Relaxed structures from a DFT study of interstitial H in amorphous In-Ga-Zn oxide (In:Ga:Zn = 10:1:1)

They can include metastable forms and reference structures, such as a clean host or a free molecule. Learned potentials proposed many of the starting structures, and made any amorphous part.

A periodic cell (Ga6HIn60O105Zn6, charge +1), relaxed in HSE06:
178
Lattice="13.3636 0 0 0 13.3636 0 0 0 13.3636" pbc="T T T"
O 0.436 1.881 0.023
In 6.365 10.016 0.143
In 4.253 3.326 0.164
O 3.424 8.145 0.245
In 10.658 3.622 0.289
O 0.914 6.123 0.555
In 8.131 6.428 0.642
O 2.284 13.088 0.832
O 11.139 1.601 0.896
O 4.278 5.516 0.896
O 1.48 9.937 0.932
In 7.644 3.311 1.141
O 12.507 4.186 1.063
O 4.579 10.67 1.24
Zn 8.291 12.612 1.164
O 2.558 3.078 1.343
O 6.692 8.198 1.275
O 9.992 9.741 1.464
In 2.68 6.741 1.577
In 13.002 9.378 1.6
O 7.897 1.177 1.782
O 5.647 2.893 1.78
O 7.376 11.034 1.761
O 4.717 0.043 1.908
In 12.935 2.248 1.971
O 7.116 5.152 1.977
O 10.117 12.706 2.004
In 2.709 1.193 2.301
O 9.601 3.36 2.254
O 12.288 7.636 2.269
In 2.909 10.019 2.404
Zn 5.163 4.692 2.593
In 13.041 5.722 2.556
In 8.233 9.165 2.587
In 9.902 1.296 2.692
O 8.812 7.103 2.682
Zn 5.51 7.912 2.84
In 6.112 1.134 2.888
O 12.566 10.928 2.872
O 3.636 8.119 3.015
In 5.608 11.379 2.952
In 10.541 11.016 3.086
O 0.794 1.138 3.215
O 1.619 6.32 3.314
Zn 10.676 7.487 3.317
O 0.385 3.847 3.433
O 11.557 2.125 3.818
O 11.349 5.735 3.845
O 6.449 9.435 3.842
O 3.673 11.374 3.827
In 7.66 5.917 3.948
O 5.568 6.19 3.855
O 1.496 9.393 3.88
O 3.986 3.752 4.01
O 9.873 9.141 4.091
O 6.7 12.682 4.103
In 10.473 3.96 4.195
O 3.424 1.028 4.314
In 2.163 4.578 4.322
H 8.197 0.259 4.403
In 0.209 10.743 4.626
O 8.989 0.775 4.69
O 8.441 4.185 4.699
O 6.098 1.778 4.827
In 0.113 2.294 4.884
In 2.543 7.904 4.923
Ga 3.041 12.697 4.92
O 10.369 11.525 5.095
Ga 4.413 2.477 5.277
O 1.271 12.312 5.43
O 3.073 5.983 5.723
In 7.471 2.862 5.938
In 5.154 5.84 5.923
O 6.96 6.995 5.927
In 6.295 9.02 5.884
O 12.428 9.832 6.014
Ga 9.684 12.904 5.995
O 1.308 3.719 6.074
In 10.294 9.587 6.126
In 6.222 12.694 6.102
O 11.259 3.754 6.181
O 4.136 8.81 6.229
O 5.666 3.83 6.327
O 0.94 7.427 6.28
O 4.066 12.493 6.444
O 13.344 1.381 6.765
Ga 12.878 8.302 6.926
O 8.31 9.117 6.871
O 8.164 12.479 6.923
O 3.63 2.244 6.966
O 11.145 7.595 6.989
O 6.047 10.746 7.053
O 10.775 0.067 7.338
In 11.243 2.027 7.25
In 1.601 5.696 7.344
O 8.769 2.344 7.435
O 8.99 5.42 7.385
In 11.142 5.516 7.406
In 0.695 12.667 7.381
O 6.175 0.857 7.541
In 3.897 10.546 7.533
In 1.606 2.513 7.84
In 8.086 7.173 7.894
O 5.008 5.772 7.983
O 1.844 10.858 8.131
In 4.204 0.501 8.187
O 13.102 5.169 8.177
O 10.331 10.396 8.173
In 8.089 10.766 8.193
In 4.672 3.719 8.285
O 2.078 0.428 8.484
In 7.952 0.769 8.725
O 2.6 4.287 8.713
O 13.043 8.758 8.692
In 8.672 3.959 8.93
O 2.373 6.973 8.909
In 4.518 7.392 9.092
O 6.534 7.889 9.064
O 12.976 12.552 9.122
O 11.692 2.295 9.207
O 4.14 12.048 9.262
In 10.978 12.117 9.333
O 10.67 4.894 9.444
In 1.582 8.898 9.432
O 3.798 9.335 9.384
O 6.385 3.496 9.522
In 11.145 8.876 9.522
O 8.964 12.425 9.518
O 4.134 2.027 9.689
O 9.227 7.997 9.708
O 0.826 2.543 9.885
In 12.601 4.137 9.984
O 7.027 10.549 9.956
In 2.114 12.007 10.037
Zn 13.102 0.892 10.132
O 8.853 2.21 10.122
O 8.132 5.544 10.135
O 6.744 0.273 10.382
In 2.383 5.529 10.541
In 5.029 10.749 10.649
Ga 10.552 2.041 10.676
In 7.429 8.523 10.845
O 4.453 6.109 10.907
In 9.908 6.252 10.925
O 11.718 7.287 10.879
O 1.067 10.393 10.926
In 5.801 1.896 11.029
In 2.543 1.974 11.031
In 6.394 5.014 11.025
O 11.059 10.472 10.974
O 11.304 0.385 11.067
O 1.411 0.202 11.302
In 7.858 12.05 11.309
O 0.444 5.146 11.399
O 1.689 7.797 11.37
O 11.308 3.371 11.693
O 5.512 8.995 11.819
Zn 12.784 10.714 11.869
O 3.357 11.297 11.867
O 2.758 3.864 11.973
In 13.273 7.125 12.223
O 6.87 6.658 12.275
O 8.253 9.843 12.295
O 4.172 1.321 12.402
O 6.065 3.47 12.409
O 6.005 11.816 12.408
In 2.371 9.533 12.469
In 4.935 7.107 12.787
O 9.644 7.212 12.797
In 10.215 9.234 12.813
O 9.037 12.815 12.781
O 12.389 9.042 12.991
Ga 0.878 0.094 13.107
O 12.821 12.261 13.108
In 10.998 13.213 13.145
O 8.827 4.448 13.188
In 1.021 3.998 13.264
In 4.213 12.649 13.35

A periodic cell (Ga6HIn60O105Zn6, charge +1), relaxed in r2SCAN:
178
Lattice="13.3636 0 0 0 13.3636 0 0 0 13.3636" pbc="T T T"
O 0.414 1.891 0.024
In 6.323 10.021 0.117
In 4.21 3.358 0.218
O 3.398 8.162 0.23
In 10.618 3.657 0.308
O 0.874 6.17 0.577
In 8.127 6.489 0.65
O 1.44 9.979 0.85
O 2.222 13.064 0.832
O 11.069 1.625 0.913
O 4.277 5.537 0.899
In 7.593 3.353 1.083
O 12.479 4.215 1.091
O 4.52 10.683 1.196
Zn 8.22 12.654 1.165
O 6.679 8.208 1.258
O 2.511 3.143 1.417
O 10 9.752 1.471
In 2.663 6.758 1.579
In 12.991 9.383 1.565
O 7.857 1.218 1.719
O 7.33 11.042 1.716
O 5.614 2.927 1.843
O 4.638 0.101 1.889
In 12.887 2.244 1.974
O 7.13 5.209 1.975
O 10.019 12.765 2.038
O 9.544 3.425 2.232
In 2.674 1.191 2.292
O 12.25 7.675 2.301
In 2.842 10.031 2.346
Zn 5.186 4.726 2.601
In 13.018 5.75 2.594
In 8.2 9.257 2.598
In 9.792 1.35 2.79
O 8.804 7.216 2.764
Zn 5.499 7.918 2.811
O 12.615 10.996 2.789
In 6.114 1.103 2.895
In 5.521 11.337 2.931
O 3.63 8.159 2.994
In 10.595 11.088 3.022
O 0.767 1.142 3.227
O 1.624 6.338 3.337
Zn 10.65 7.558 3.331
O 0.38 3.881 3.453
O 11.567 2.196 3.757
O 5.533 6.226 3.83
O 1.411 9.334 3.786
O 6.409 9.432 3.843
O 3.564 11.391 3.798
O 11.316 5.802 3.899
In 7.648 5.962 3.985
O 6.645 12.632 3.97
O 4.088 3.852 4.147
O 9.865 9.384 4.149
In 10.447 3.99 4.196
O 3.384 1.101 4.327
In 2.18 4.552 4.306
In 0.262 10.791 4.552
O 8.426 4.222 4.702
O 9.072 1.242 4.868
O 6.069 1.634 4.887
In 0.062 2.322 4.902
In 2.537 7.904 4.892
O 10.834 12.141 4.906
Ga 3.036 12.754 4.908
Ga 4.458 2.462 5.319
O 1.268 12.355 5.413
H 11.353 11.641 5.561
O 3.05 5.986 5.737
In 7.612 2.693 5.831
In 5.136 5.689 5.871
O 6.911 6.939 5.926
In 6.234 8.974 5.895
Ga 9.589 13.166 5.89
O 12.321 10.003 5.958
In 6.282 12.682 5.985
O 1.307 3.72 6.093
O 11.307 3.758 6.164
O 4.08 8.822 6.219
In 10.176 9.4 6.219
O 0.929 7.522 6.272
O 5.786 3.728 6.374
O 4.093 12.525 6.404
O 8.263 12.081 6.452
O 13.294 1.379 6.784
O 11.18 7.615 6.881
Ga 12.872 8.441 6.86
O 8.228 9.02 6.912
O 3.659 2.236 6.999
O 6.011 10.738 7.044
In 11.174 2.034 7.255
O 9.025 5.434 7.332
In 1.575 5.707 7.317
O 10.638 0.072 7.384
In 11.153 5.534 7.377
In 0.664 12.689 7.366
O 8.798 2.365 7.53
In 3.869 10.576 7.503
O 6.293 0.698 7.571
In 1.607 2.51 7.85
In 7.976 7.078 7.939
O 5.058 5.751 7.962
O 10.288 10.387 8.134
In 8.01 10.79 8.123
O 1.8 10.87 8.086
In 4.25 0.49 8.174
O 13.087 5.214 8.187
In 4.695 3.707 8.311
O 2.08 0.429 8.474
O 12.99 8.844 8.641
O 2.602 4.293 8.723
In 7.926 0.905 8.887
In 8.676 3.997 8.919
O 2.343 6.978 8.872
In 4.471 7.387 9.036
O 6.46 7.955 9.03
O 12.938 12.567 9.118
O 11.651 2.321 9.218
O 4.114 12.048 9.233
In 10.91 12.169 9.269
In 1.546 8.91 9.381
O 3.747 9.344 9.368
O 8.864 12.443 9.416
O 10.639 4.924 9.456
In 11.115 8.911 9.543
O 6.394 3.455 9.579
O 4.129 2.005 9.711
O 9.2 8.019 9.719
O 0.793 2.557 9.888
O 6.993 10.556 9.933
In 12.581 4.162 9.991
O 8.056 5.646 10.019
In 2.071 12.029 10.012
Zn 13.058 0.907 10.127
O 8.822 2.314 10.263
O 6.715 0.295 10.477
In 2.362 5.548 10.545
In 4.991 10.753 10.624
Ga 10.546 2.087 10.719
O 11.707 7.293 10.837
In 7.392 8.534 10.819
O 4.446 6.105 10.886
In 9.867 6.271 10.937
O 1.014 10.395 10.889
In 2.505 1.991 11.043
In 6.396 5.017 11.037
O 11.002 10.53 10.962
O 11.248 0.394 11.051
In 5.753 1.911 11.118
O 1.353 0.213 11.296
O 1.67 7.781 11.329
In 7.836 12.017 11.299
O 0.419 5.162 11.416
O 11.342 3.401 11.724
O 5.464 8.997 11.798
Zn 12.749 10.756 11.837
O 3.307 11.327 11.829
O 2.738 3.886 11.999
In 13.241 7.143 12.219
O 6.877 6.689 12.25
O 8.216 9.867 12.28
In 2.353 9.53 12.408
O 5.957 11.822 12.39
O 4.112 1.357 12.451
O 6.07 3.503 12.49
In 4.917 7.111 12.773
O 9.654 7.252 12.809
In 10.188 9.293 12.795
O 8.999 12.788 12.783
O 12.358 9.065 12.951
Ga 0.828 0.093 13.104
O 8.806 4.521 13.118
O 12.763 12.265 13.106
In 10.946 13.252 13.15
In 0.976 4.023 13.283
In 4.162 12.653 13.344

A periodic cell (Ga6HIn60O105Zn6, charge +1), relaxed in HSE06:
178
Lattice="13.3636 0 0 0 13.3636 0 0 0 13.3636" pbc="T T T"
O 0.396 1.895 0.018
In 6.334 10.022 0.123
In 4.221 3.345 0.2
O 3.387 8.152 0.219
In 10.625 3.639 0.313
O 0.877 6.151 0.554
In 8.105 6.473 0.649
O 2.229 13.076 0.798
O 11.065 1.613 0.914
O 4.263 5.537 0.898
O 1.442 9.951 0.882
O 12.484 4.2 1.082
In 7.624 3.346 1.16
O 4.532 10.679 1.205
Zn 8.248 12.647 1.178
O 6.696 8.218 1.271
O 2.525 3.105 1.366
O 9.993 9.743 1.492
In 2.656 6.753 1.567
In 12.981 9.378 1.565
O 7.333 11.038 1.729
O 7.86 1.208 1.753
O 5.634 2.929 1.824
O 4.632 0.129 1.857
In 12.882 2.241 1.967
O 7.139 5.212 1.999
O 10.02 12.76 2.083
In 2.679 1.182 2.274
O 9.565 3.392 2.265
O 12.272 7.665 2.298
In 2.854 10.02 2.358
Zn 5.174 4.723 2.596
In 13.024 5.733 2.579
In 8.201 9.248 2.605
In 9.805 1.335 2.814
O 8.797 7.217 2.785
Zn 5.497 7.91 2.814
O 12.603 10.955 2.818
In 6.1 1.097 2.888
In 5.531 11.315 2.934
O 3.624 8.146 2.988
In 10.592 11.081 3.042
O 0.774 1.139 3.194
O 1.618 6.331 3.315
Zn 10.655 7.537 3.306
O 0.399 3.871 3.442
O 11.588 2.196 3.769
O 5.545 6.217 3.844
O 1.444 9.353 3.823
O 6.412 9.428 3.849
O 3.572 11.399 3.773
O 11.325 5.774 3.855
In 7.646 5.967 3.993
O 6.569 12.642 3.999
O 4.045 3.84 4.114
In 10.46 3.981 4.206
O 9.859 9.392 4.165
O 3.381 1.082 4.315
In 2.166 4.573 4.317
In 0.259 10.774 4.567
O 8.448 4.256 4.721
O 9.073 1.248 4.868
O 6.074 1.691 4.85
In 0.105 2.296 4.87
In 2.54 7.912 4.899
O 10.819 12.131 4.933
Ga 3.043 12.739 4.902
Ga 4.449 2.471 5.293
O 1.274 12.331 5.421
H 11.342 11.637 5.581
O 3.041 5.998 5.732
In 7.606 2.724 5.809
In 5.13 5.716 5.879
O 6.893 6.964 5.941
In 6.227 8.984 5.891
Ga 9.575 13.177 5.894
O 12.327 9.995 5.97
In 6.271 12.655 6.009
O 1.307 3.71 6.081
O 11.256 3.777 6.191
O 4.078 8.848 6.201
In 10.179 9.386 6.226
O 0.944 7.534 6.291
O 5.767 3.758 6.352
O 4.083 12.5 6.408
O 8.253 12.087 6.461
O 13.305 1.378 6.753
O 11.191 7.607 6.859
Ga 12.875 8.437 6.875
O 8.228 9.031 6.923
O 3.669 2.231 6.982
O 6.009 10.723 7.056
In 11.213 2.042 7.244
In 1.58 5.724 7.327
O 10.593 0.122 7.395
O 9.021 5.477 7.376
In 11.148 5.543 7.394
In 0.691 12.685 7.368
O 8.732 2.395 7.524
In 3.866 10.566 7.514
O 6.277 0.661 7.582
In 1.621 2.511 7.828
In 7.974 7.114 7.941
O 5.003 5.763 7.953
O 10.289 10.386 8.129
In 8.014 10.798 8.127
O 1.811 10.876 8.114
In 4.242 0.481 8.162
O 13.091 5.222 8.175
In 4.698 3.71 8.283
O 2.085 0.432 8.462
O 2.607 4.29 8.697
O 12.987 8.829 8.656
In 7.928 0.914 8.871
In 8.675 4.012 8.915
O 2.331 6.973 8.909
In 4.464 7.377 9.066
O 6.464 7.896 9.088
O 12.904 12.591 9.066
O 11.669 2.348 9.201
O 4.123 12.045 9.246
In 10.897 12.175 9.253
In 1.538 8.913 9.412
O 3.752 9.332 9.363
O 8.857 12.447 9.41
O 10.659 4.938 9.456
O 6.368 3.485 9.566
In 11.116 8.931 9.56
O 4.127 2 9.683
O 9.207 8.023 9.723
O 0.81 2.56 9.859
O 7.004 10.554 9.938
In 12.594 4.172 9.976
In 2.1 12.024 10.024
Zn 13.064 0.912 10.095
O 8.086 5.609 10.084
O 8.841 2.326 10.222
O 6.759 0.336 10.496
In 2.37 5.499 10.523
In 5 10.736 10.627
Ga 10.556 2.116 10.693
In 7.402 8.537 10.836
O 4.426 6.101 10.892
In 9.881 6.286 10.926
O 11.699 7.32 10.87
O 1.018 10.424 10.898
O 11.007 10.543 10.946
O 11.243 0.423 11.031
In 2.516 1.982 11.015
In 6.389 5.019 11.04
In 5.74 1.925 11.089
O 1.361 0.218 11.274
O 1.648 7.834 11.347
In 7.832 12.036 11.296
O 0.435 5.168 11.392
O 11.332 3.418 11.72
O 5.482 8.997 11.809
Zn 12.738 10.763 11.84
O 3.325 11.309 11.835
O 2.726 3.863 11.981
In 13.253 7.14 12.211
O 6.846 6.673 12.273
O 8.226 9.851 12.287
O 4.115 1.344 12.413
O 6.029 3.505 12.449
In 2.34 9.547 12.431
O 5.963 11.812 12.384
In 4.896 7.11 12.76
O 9.626 7.236 12.809
In 10.177 9.268 12.826
O 9.024 12.741 12.787
O 12.339 9.075 12.964
Ga 0.831 0.11 13.084
O 12.758 12.296 13.087
In 10.95 13.279 13.11
O 8.803 4.482 13.186
In 0.984 4.008 13.273
In 4.17 12.659 13.333

A periodic cell (Ga6HIn60O105Zn6, charge +1), relaxed in r2SCAN:
178
Lattice="13.3636 0 0 0 13.3636 0 0 0 13.3636" pbc="T T T"
O 0.413 1.88 0.016
In 6.289 9.974 0.142
In 4.249 3.324 0.193
In 10.637 3.632 0.319
O 3.422 8.147 0.255
O 0.907 6.139 0.585
In 8.121 6.486 0.642
H 8.065 0.617 0.778
O 2.263 13.079 0.844
O 11.098 1.612 0.938
O 4.296 5.5 0.907
O 1.468 9.983 0.878
In 7.588 3.406 1.02
Zn 8.825 11.671 0.976
O 12.494 4.196 1.078
O 4.539 10.669 1.232
O 6.637 8.135 1.258
O 2.542 3.101 1.371
O 9.89 9.958 1.388
O 7.897 1.225 1.536
In 2.689 6.726 1.592
In 13.055 9.347 1.647
O 5.676 2.861 1.824
O 7.317 10.887 1.785
O 4.676 0.049 1.903
In 12.935 2.238 1.981
O 7.095 5.198 1.96
O 10.135 12.697 2.068
O 9.507 3.338 2.237
In 2.711 1.194 2.318
O 12.223 7.628 2.257
In 2.871 10.008 2.374
Zn 5.177 4.664 2.616
In 13.041 5.724 2.574
O 8.83 7.116 2.696
In 8.204 9.136 2.666
In 9.849 1.265 2.784
Zn 5.501 7.861 2.844
In 6.165 1.032 2.862
O 12.612 10.95 2.875
O 3.64 8.126 3.021
In 5.552 11.302 2.979
O 0.801 1.134 3.244
In 10.609 11.029 3.19
O 1.629 6.331 3.346
O 0.413 3.859 3.429
Zn 10.681 7.455 3.401
O 11.597 2.163 3.752
O 1.417 9.307 3.791
O 3.595 11.345 3.843
O 11.353 5.721 3.892
O 5.55 6.168 3.861
O 6.406 9.375 3.874
O 4.032 3.753 4.033
In 7.659 5.919 3.971
O 6.682 12.602 4.028
O 9.912 9.15 4.08
In 10.448 3.929 4.195
O 3.427 1.048 4.329
In 2.19 4.561 4.327
In 0.272 10.739 4.635
O 8.441 4.197 4.709
O 9.108 1.165 4.835
O 6.094 1.651 4.822
In 0.08 2.332 4.908
In 2.548 7.882 4.915
Ga 3.033 12.722 4.919
O 10.231 11.581 5.133
Ga 4.466 2.463 5.291
O 1.268 12.342 5.429
O 3.101 5.968 5.744
In 7.612 2.672 5.828
In 5.193 5.751 5.927
O 6.973 6.976 5.926
In 6.274 9.002 5.935
Ga 9.594 13.081 5.913
O 12.411 9.87 6
In 6.237 12.782 6.032
O 1.292 3.751 6.094
O 11.32 3.741 6.159
In 10.269 9.639 6.154
O 5.763 3.742 6.31
O 0.926 7.438 6.262
O 4.11 8.807 6.258
O 4.075 12.521 6.429
O 13.325 1.391 6.786
Ga 12.86 8.32 6.903
O 8.3 9.128 6.871
O 8.141 12.577 6.942
O 3.619 2.258 6.96
O 11.123 7.623 6.983
O 6.05 10.792 7.033
In 11.17 2.014 7.242
O 10.774 0.022 7.322
O 9.019 5.42 7.343
In 1.595 5.69 7.333
In 11.151 5.518 7.387
In 0.649 12.699 7.374
O 6.162 0.918 7.546
O 8.822 2.343 7.494
In 3.891 10.58 7.52
In 1.592 2.526 7.853
In 8.09 7.154 7.91
O 5.092 5.735 8.003
O 1.814 10.865 8.1
In 4.196 0.51 8.182
O 13.093 5.201 8.202
O 10.312 10.408 8.193
In 8.049 10.812 8.169
In 4.699 3.683 8.272
O 2.062 0.441 8.49
In 7.928 0.78 8.745
O 2.609 4.29 8.725
O 13.03 8.764 8.675
In 8.649 3.966 8.91
O 2.387 6.981 8.872
In 4.518 7.4 9.043
O 6.514 7.977 8.994
O 11.661 2.297 9.207
O 4.114 12.058 9.248
O 12.99 12.553 9.166
In 10.963 12.162 9.271
In 1.581 8.905 9.393
O 3.783 9.35 9.381
O 10.641 4.896 9.461
In 11.135 8.881 9.518
O 6.394 3.473 9.553
O 8.95 12.439 9.551
O 4.131 2.03 9.703
O 9.212 8.017 9.735
O 0.801 2.561 9.906
In 12.58 4.146 10
O 8.083 5.619 10.035
O 7.012 10.569 9.959
In 2.066 12.02 10.019
Zn 13.078 0.916 10.145
O 8.796 2.235 10.195
O 6.702 0.252 10.396
In 2.378 5.555 10.546
In 5.008 10.769 10.635
Ga 10.518 2.071 10.677
In 7.413 8.555 10.825
O 4.459 6.122 10.898
O 11.69 7.299 10.896
O 1.043 10.374 10.912
In 5.805 1.909 11.05
In 2.531 1.991 11.041
In 6.383 5.035 10.998
In 9.871 6.235 10.95
O 11.046 10.469 11.008
O 11.27 0.4 11.057
O 1.392 0.214 11.309
O 1.694 7.761 11.345
In 7.84 12.059 11.335
O 0.428 5.15 11.421
O 11.31 3.365 11.718
O 5.481 8.987 11.796
Zn 12.786 10.722 11.88
O 3.328 11.314 11.853
O 2.768 3.885 11.989
O 6.895 6.688 12.232
In 13.261 7.13 12.236
O 8.25 9.912 12.324
O 4.174 1.347 12.426
In 2.375 9.514 12.431
O 5.98 11.804 12.418
O 6.115 3.496 12.463
In 10.26 9.233 12.749
In 4.947 7.095 12.802
O 9.648 7.249 12.811
O 8.977 12.885 12.884
O 12.413 9.045 13.02
Ga 0.869 0.09 13.112
O 8.856 4.544 13.119
O 12.801 12.265 13.107
In 11.013 13.294 13.123
In 1.006 4.005 13.271
In 4.191 12.649 13.348

A periodic cell (Ga6HIn60O105Zn6, charge +1), relaxed in HSE06:
178
Lattice="13.3636 0 0 0 13.3636 0 0 0 13.3636" pbc="T T T"
O 0.402 1.882 0.011
In 6.298 9.976 0.145
In 4.256 3.308 0.182
O 3.413 8.136 0.244
In 10.643 3.611 0.321
O 0.909 6.119 0.568
In 8.111 6.479 0.643
H 8.039 0.626 0.809
O 2.261 13.08 0.808
O 11.095 1.593 0.934
O 4.28 5.5 0.904
O 1.475 9.956 0.913
Zn 8.846 11.677 0.996
In 7.608 3.403 1.083
O 12.498 4.179 1.073
O 4.555 10.666 1.245
O 2.554 3.067 1.335
O 6.665 8.152 1.274
O 9.898 9.953 1.398
O 7.883 1.217 1.571
In 2.682 6.725 1.583
In 13.044 9.348 1.642
O 5.685 2.872 1.816
O 7.325 10.885 1.789
O 4.657 0.092 1.862
In 12.93 2.233 1.973
O 7.104 5.204 1.976
O 10.112 12.688 2.13
In 2.709 1.178 2.293
O 9.52 3.302 2.262
O 12.261 7.627 2.28
In 2.887 10 2.39
Zn 5.167 4.671 2.611
In 13.048 5.708 2.564
O 8.828 7.12 2.707
In 8.213 9.133 2.659
In 9.861 1.254 2.803
Zn 5.502 7.859 2.843
In 6.129 1.035 2.862
O 12.605 10.913 2.902
O 3.637 8.114 3.014
In 5.572 11.272 2.985
O 0.805 1.127 3.212
In 10.61 11.024 3.216
O 1.626 6.322 3.326
O 0.434 3.847 3.419
Zn 10.691 7.451 3.386
O 11.616 2.165 3.76
O 11.354 5.698 3.842
O 1.462 9.332 3.838
O 3.612 11.362 3.816
O 5.568 6.167 3.872
O 6.42 9.376 3.878
O 4.013 3.766 4.037
In 7.661 5.926 3.97
O 6.607 12.621 4.047
O 9.91 9.155 4.087
In 10.459 3.925 4.197
O 3.426 1.04 4.314
In 2.182 4.577 4.335
O 8.46 4.23 4.721
In 0.273 10.725 4.65
O 9.113 1.167 4.834
O 6.102 1.703 4.794
In 0.122 2.304 4.876
In 2.555 7.891 4.926
Ga 3.044 12.715 4.911
O 10.242 11.58 5.157
Ga 4.464 2.472 5.279
O 1.278 12.322 5.434
O 3.094 5.981 5.739
In 7.612 2.698 5.806
In 5.187 5.756 5.926
O 6.95 6.998 5.944
In 6.263 9.009 5.927
Ga 9.578 13.083 5.907
O 12.415 9.867 6.012
O 1.294 3.741 6.082
In 6.226 12.75 6.055
O 11.266 3.768 6.179
O 4.106 8.838 6.237
In 10.275 9.639 6.161
O 5.758 3.756 6.311
O 0.944 7.455 6.288
O 4.065 12.502 6.433
O 13.333 1.39 6.756
Ga 12.863 8.319 6.918
O 8.301 9.141 6.882
O 8.134 12.555 6.93
O 3.63 2.255 6.952
O 11.136 7.614 6.954
O 6.043 10.774 7.043
In 11.192 2.033 7.226
O 10.728 0.072 7.324
In 1.599 5.704 7.341
O 9.01 5.461 7.392
In 11.142 5.531 7.404
In 0.681 12.695 7.372
O 8.77 2.367 7.487
In 3.885 10.57 7.53
O 6.15 0.869 7.555
In 1.602 2.527 7.83
In 8.085 7.193 7.903
O 5.034 5.744 7.985
O 1.825 10.872 8.127
In 4.188 0.5 8.176
O 13.097 5.209 8.187
O 10.315 10.409 8.201
In 8.047 10.818 8.174
In 4.7 3.687 8.259
O 2.066 0.444 8.479
In 7.925 0.795 8.739
O 2.609 4.287 8.705
O 13.024 8.76 8.692
In 8.643 3.982 8.908
O 2.375 6.973 8.908
In 4.513 7.383 9.072
O 6.519 7.916 9.053
O 12.956 12.569 9.112
O 11.678 2.325 9.183
In 10.942 12.195 9.21
O 4.12 12.053 9.261
In 1.572 8.9 9.422
O 3.787 9.334 9.373
O 10.663 4.907 9.461
In 11.137 8.904 9.546
O 8.939 12.443 9.539
O 6.368 3.496 9.555
O 4.127 2.023 9.683
O 9.218 8.016 9.734
O 0.815 2.563 9.878
In 12.597 4.157 9.981
O 7.017 10.565 9.96
In 2.091 12.009 10.031
Zn 13.085 0.918 10.105
O 8.114 5.567 10.117
O 8.817 2.25 10.156
O 6.742 0.289 10.418
In 2.385 5.512 10.529
Ga 10.531 2.103 10.645
In 5.013 10.746 10.638
In 7.424 8.555 10.841
O 4.447 6.106 10.902
In 9.89 6.252 10.935
O 11.693 7.313 10.917
O 1.043 10.396 10.921
O 11.264 0.426 11.017
In 5.787 1.917 11.034
In 2.534 1.984 11.017
In 6.386 5.024 11.024
O 11.029 10.447 11.037
O 1.397 0.215 11.285
In 7.836 12.066 11.331
O 0.444 5.152 11.401
O 1.679 7.802 11.363
O 11.307 3.374 11.715
O 5.496 8.983 11.806
Zn 12.772 10.719 11.883
O 3.341 11.291 11.858
O 2.757 3.863 11.977
In 13.274 7.125 12.23
O 6.863 6.671 12.262
O 8.246 9.901 12.327
O 4.168 1.337 12.396
O 6.091 3.483 12.449
O 5.979 11.794 12.409
In 2.358 9.525 12.455
In 4.921 7.09 12.784
O 9.62 7.249 12.8
In 10.252 9.223 12.764
O 9.001 12.856 12.876
O 12.409 9.037 13.033
Ga 0.866 0.101 13.09
O 12.787 12.293 13.081
In 11.012 13.325 13.062
O 8.858 4.517 13.185
In 1.013 3.993 13.266
In 4.193 12.65 13.335
